Relaxed crystal structures

Bi4O7 (P-1), relaxed in r2SCAN:
{"group": "P-1", "cell": {"a": 6.768, "b": 7.008, "c": 7.817, "alpha": 72.69, "beta": 88.8, "gamma": 76.67}, "sites": [["Bi", "1a", 0, 0, 0], ["Bi", "1b", 0, 0, 0.5], ["Bi", "2i", 0.2631, 0.4889, 0.3807], ["Bi", "2i", 0.2739, 0.5193, 0.875], ["Bi", "2i", 0.4837, 0.0065, 0.7586], ["O", "2i", 0.1113, 0.9113, 0.7733], ["O", "2i", 0.1017, 0.6817, 0.535], ["O", "2i", 0.1063, 0.6836, 0.1304], ["O", "2i", 0.2861, 0.0463, 0.4372], ["O", "2i", 0.2844, 0.068, 0.0234], ["O", "2i", 0.4758, 0.3759, 0.6907], ["O", "2i", 0.4739, 0.3387, 0.132]]}

YTa7O19 (P-6c2), relaxed in r2SCAN:
{"group": "P-6c2", "cell": {"a": 6.211, "c": 19.904}, "sites": [["Y", "2a", 0, 0, 0], ["Ta", "2c", "1/3", "2/3", 0], ["Ta", "12l", 0.0268, 0.3334, 0.1557], ["O", "4g", 0, 0, 0.1312], ["O", "4h", "1/3", "2/3", 0.1663], ["O", "6k", 0.0447, 0.2899, 0.25], ["O", "12l", 0.0965, 0.378, 0.0559], ["O", "12l", 0.4205, 0.087, 0.6533]]}

Bi4O3(BO3)2 (P21/c), relaxed in r2SCAN:
{"group": "P2_1/c", "cell": {"a": 11.14, "b": 6.635, "c": 11.083, "beta": 90.89}, "sites": [["Bi", "4e", 0.0036, 0.0769, 0.1585], ["Bi", "4e", 0.1565, 0.5639, 0.0199], ["Bi", "4e", 0.3053, 0.0489, 0.9908], ["Bi", "4e", 0.492, 0.0167, 0.3467], ["B", "4e", 0.2518, 0.2346, 0.7661], ["B", "4e", 0.2754, 0.7423, 0.2453], ["O", "4e", -0.0003, 0.6036, 0.8946], ["O", "4e", 0.1165, 0.5996, 0.5041], ["O", "4e", 0.1595, 0.678, 0.2206], ["O", "4e", 0.1783, 0.2299, 0.8665], ["O", "4e", 0.2123, 0.1847, 0.1586], ["O", "4e", 0.3127, 0.7119, 0.8604], ["O", "4e", 0.3524, 0.7449, 0.6481], ["O", "4e", 0.3645, 0.1568, 0.7828], ["O", "4e", 0.421, 0.1547, 0.5135]]}
